Relaxed structures from a DFT study of these cases:
- the reaction C6H6 → C6H5* + H* (by C-H scission) on bare Ru(0001)
- C6H6 adsorbed on bare Ru(0001)

They can include metastable forms and reference structures, such as a clean host or a free molecule. Learned potentials proposed many of the starting structures, and made any amorphous part.

A slab (C6H6Ru64), relaxed in r2SCAN+rVV10 with the first 32 atoms held:
76
Lattice="10.788 0 0 -5.394 9.3427 0 0 0 25" pbc="T T F"
Ru 0 1.557 6
Ru 2.697 1.557 6
Ru 5.394 1.557 6
Ru 8.091 1.557 6
Ru -1.348 3.893 6
Ru 1.348 3.893 6
Ru 4.045 3.893 6
Ru 6.743 3.893 6
Ru -2.697 6.228 6
Ru 0 6.228 6
Ru 2.697 6.228 6
Ru 5.394 6.228 6
Ru -4.045 8.564 6
Ru -1.348 8.564 6
Ru 1.348 8.564 6
Ru 4.045 8.564 6
Ru 1.348 0.779 8.126
Ru 4.045 0.779 8.126
Ru 6.743 0.779 8.126
Ru 9.44 0.779 8.126
Ru 0 3.114 8.126
Ru 2.697 3.114 8.126
Ru 5.394 3.114 8.126
Ru 8.091 3.114 8.126
Ru -1.348 5.45 8.126
Ru 1.348 5.45 8.126
Ru 4.045 5.45 8.126
Ru 6.743 5.45 8.126
Ru -2.697 7.786 8.126
Ru 0 7.786 8.126
Ru 2.697 7.786 8.126
Ru 5.394 7.786 8.126
Ru 5.389 1.56 10.243
Ru 8.091 1.56 10.242
Ru 1.347 3.894 10.224
Ru 1.347 8.563 10.242
Ru 0.001 1.557 10.252
Ru 2.691 1.557 10.253
Ru -1.351 3.899 10.252
Ru 4.043 3.898 10.253
Ru 6.74 3.889 10.26
Ru -2.701 6.231 10.264
Ru -0.007 6.228 10.252
Ru 2.698 6.228 10.252
Ru 5.393 6.231 10.263
Ru -4.048 8.564 10.264
Ru -1.346 8.569 10.26
Ru 4.039 8.568 10.261
Ru 1.344 0.738 12.318
Ru 4.069 0.756 12.293
Ru 6.739 0.781 12.303
Ru 9.41 0.757 12.293
Ru -0.035 3.1 12.34
Ru 2.725 3.098 12.343
Ru 5.426 3.106 12.293
Ru 8.053 3.105 12.294
Ru 6.738 5.438 12.302
Ru -1.39 5.474 12.317
Ru 1.344 5.488 12.339
Ru 4.079 5.475 12.317
Ru -2.688 7.796 12.302
Ru -0.011 7.824 12.293
Ru 2.702 7.823 12.293
Ru 5.38 7.794 12.301
C 1.35 2.464 14.412
C 0.116 4.604 14.418
C 2.586 4.604 14.414
C 0.097 3.168 14.48
C 2.602 3.168 14.483
C 1.35 5.338 14.479
H 1.35 1.405 14.684
H -0.801 5.133 14.691
H 3.503 5.133 14.686
H -0.771 2.666 14.891
H 3.471 2.666 14.891
H 1.351 6.341 14.889

A slab (C6H6Ru64), relaxed in r2SCAN+rVV10 with the first 32 atoms held:
76
Lattice="10.788 0 0 -5.394 9.3427 0 0 0 25" pbc="T T F"
Ru 0 1.557 6
Ru 2.697 1.557 6
Ru 5.394 1.557 6
Ru 8.091 1.557 6
Ru -1.348 3.893 6
Ru 1.348 3.893 6
Ru 4.045 3.893 6
Ru 6.743 3.893 6
Ru -2.697 6.228 6
Ru 0 6.228 6
Ru 2.697 6.228 6
Ru 5.394 6.228 6
Ru -4.045 8.564 6
Ru -1.348 8.564 6
Ru 1.348 8.564 6
Ru 4.045 8.564 6
Ru 1.348 0.779 8.126
Ru 4.045 0.779 8.126
Ru 6.743 0.779 8.126
Ru 9.44 0.779 8.126
Ru 0 3.114 8.126
Ru 2.697 3.114 8.126
Ru 5.394 3.114 8.126
Ru 8.091 3.114 8.126
Ru -1.348 5.45 8.126
Ru 1.348 5.45 8.126
Ru 4.045 5.45 8.126
Ru 6.743 5.45 8.126
Ru -2.697 7.786 8.126
Ru 0 7.786 8.126
Ru 2.697 7.786 8.126
Ru 5.394 7.786 8.126
Ru 5.391 1.558 10.238
Ru 8.091 1.557 10.237
Ru 6.74 3.895 10.238
Ru -4.047 8.565 10.247
Ru -0.008 1.555 10.256
Ru 2.7 1.556 10.256
Ru -1.348 3.896 10.252
Ru 1.347 3.888 10.258
Ru 4.041 3.896 10.251
Ru -2.704 6.227 10.255
Ru -0.008 6.233 10.258
Ru 2.7 6.233 10.258
Ru 5.397 6.226 10.256
Ru -1.351 8.571 10.255
Ru 1.346 8.563 10.252
Ru 4.043 8.572 10.255
Ru 1.345 0.781 12.299
Ru 4.019 0.767 12.295
Ru 9.459 0.767 12.295
Ru 0.026 3.124 12.292
Ru 2.665 3.123 12.292
Ru -1.331 5.472 12.292
Ru 1.345 5.452 12.299
Ru 4.022 5.473 12.292
Ru 6.739 5.479 12.295
Ru -2.701 7.788 12.298
Ru -0.011 7.759 12.292
Ru 2.702 7.758 12.292
Ru 5.39 7.788 12.298
Ru 6.739 0.727 12.39
Ru 5.346 3.142 12.39
Ru 8.134 3.143 12.391
C 6.031 1.082 14.481
C 7.456 1.08 14.478
C 5.304 2.345 14.478
C 8.187 2.342 14.478
C 6.018 3.579 14.478
C 7.476 3.577 14.481
H 5.515 0.21 14.869
H 7.97 0.206 14.865
H 4.29 2.337 14.865
H 9.201 2.331 14.865
H 5.52 4.462 14.864
H 7.976 4.458 14.869

A slab (C6H6Ru64), relaxed in r2SCAN+rVV10 with the first 32 atoms held:
76
Lattice="10.788 0 0 -5.394 9.3427 0 0 0 25" pbc="T T F"
Ru 0 1.557 6
Ru 2.697 1.557 6
Ru 5.394 1.557 6
Ru 8.091 1.557 6
Ru -1.348 3.893 6
Ru 1.348 3.893 6
Ru 4.045 3.893 6
Ru 6.743 3.893 6
Ru -2.697 6.228 6
Ru 0 6.228 6
Ru 2.697 6.228 6
Ru 5.394 6.228 6
Ru -4.045 8.564 6
Ru -1.348 8.564 6
Ru 1.348 8.564 6
Ru 4.045 8.564 6
Ru 1.348 0.779 8.126
Ru 4.045 0.779 8.126
Ru 6.743 0.779 8.126
Ru 9.44 0.779 8.126
Ru 0 3.114 8.126
Ru 2.697 3.114 8.126
Ru 5.394 3.114 8.126
Ru 8.091 3.114 8.126
Ru -1.348 5.45 8.126
Ru 1.348 5.45 8.126
Ru 4.045 5.45 8.126
Ru 6.743 5.45 8.126
Ru -2.697 7.786 8.126
Ru 0 7.786 8.126
Ru 2.697 7.786 8.126
Ru 5.394 7.786 8.126
Ru 8.09 1.558 10.224
Ru -2.699 6.227 10.242
Ru -4.051 8.567 10.243
Ru -1.348 8.567 10.242
Ru -0.003 1.562 10.253
Ru 2.694 1.553 10.26
Ru 5.392 1.563 10.252
Ru -1.348 3.892 10.252
Ru 1.347 3.895 10.264
Ru 4.041 3.895 10.264
Ru 6.736 3.892 10.252
Ru -0.007 6.232 10.261
Ru 2.694 6.228 10.264
Ru 5.396 6.232 10.26
Ru 1.349 8.564 10.251
Ru 4.039 8.564 10.253
Ru 1.381 0.77 12.293
Ru 4.007 0.769 12.294
Ru 6.708 0.764 12.339
Ru 9.467 0.762 12.343
Ru 0.032 3.138 12.318
Ru 2.693 3.102 12.302
Ru 5.353 3.138 12.317
Ru 8.086 3.153 12.34
Ru -1.344 5.487 12.293
Ru 1.335 5.458 12.301
Ru 4.054 5.46 12.302
Ru 6.731 5.488 12.293
Ru 2.693 7.744 12.317
Ru -2.701 7.788 12.303
Ru -0.029 7.764 12.293
Ru 5.418 7.762 12.293
C 8.099 0.132 14.416
C 6.862 2.27 14.416
C 9.332 2.273 14.412
C 6.846 0.834 14.479
C 9.35 0.837 14.483
C 8.096 3.005 14.48
H -0.539 2.804 14.683
H 5.945 2.798 14.689
H 2.707 8.416 14.688
H 5.978 0.331 14.89
H 10.221 0.337 14.89
H 8.096 4.008 14.891

A slab (C6H6Ru64), relaxed in r2SCAN+rVV10 with the first 32 atoms held:
76
Lattice="10.788 0 0 -5.394 9.3427 0 0 0 25" pbc="T T F"
Ru 0 1.557 6
Ru 2.697 1.557 6
Ru 5.394 1.557 6
Ru 8.091 1.557 6
Ru -1.348 3.893 6
Ru 1.348 3.893 6
Ru 4.045 3.893 6
Ru 6.743 3.893 6
Ru -2.697 6.228 6
Ru 0 6.228 6
Ru 2.697 6.228 6
Ru 5.394 6.228 6
Ru -4.045 8.564 6
Ru -1.348 8.564 6
Ru 1.348 8.564 6
Ru 4.045 8.564 6
Ru 1.348 0.779 8.126
Ru 4.045 0.779 8.126
Ru 6.743 0.779 8.126
Ru 9.44 0.779 8.126
Ru 0 3.114 8.126
Ru 2.697 3.114 8.126
Ru 5.394 3.114 8.126
Ru 8.091 3.114 8.126
Ru -1.348 5.45 8.126
Ru 1.348 5.45 8.126
Ru 4.045 5.45 8.126
Ru 6.743 5.45 8.126
Ru -2.697 7.786 8.126
Ru 0 7.786 8.126
Ru 2.697 7.786 8.126
Ru 5.394 7.786 8.126
Ru -0.012 1.56 10.248
Ru 2.687 1.559 10.249
Ru 5.39 1.561 10.246
Ru 8.09 1.555 10.246
Ru 1.327 3.884 10.246
Ru 4.057 3.895 10.225
Ru -0.003 6.228 10.241
Ru 2.702 6.243 10.226
Ru 5.386 6.232 10.24
Ru -1.354 3.883 10.254
Ru 6.74 3.888 10.267
Ru -2.705 6.23 10.264
Ru -4.05 8.557 10.257
Ru -1.348 8.567 10.253
Ru 1.347 8.562 10.251
Ru 4.04 8.567 10.263
Ru 1.338 0.731 12.287
Ru 4.05 0.744 12.282
Ru 6.729 0.777 12.299
Ru 9.435 0.788 12.307
Ru 2.722 3.068 12.343
Ru 5.408 3.088 12.299
Ru 8.091 3.095 12.331
Ru 4.031 5.447 12.342
Ru -1.383 5.482 12.306
Ru 1.319 5.493 12.327
Ru 6.734 5.463 12.315
Ru -2.699 7.8 12.298
Ru -0.032 7.811 12.286
Ru 2.697 7.822 12.301
Ru 5.396 7.796 12.295
Ru -0.047 3.074 12.407
H 8.064 4.696 13.392
C 1.091 3.706 13.993
C 2.272 2.96 14.418
C 1.059 5.111 14.401
C 3.509 3.661 14.508
C 3.561 5.109 14.482
C 2.297 5.809 14.512
H 2.188 1.938 14.775
H 4.395 3.126 14.848
H 0.142 5.557 14.773
H 2.293 6.841 14.857
H 4.412 5.589 14.956
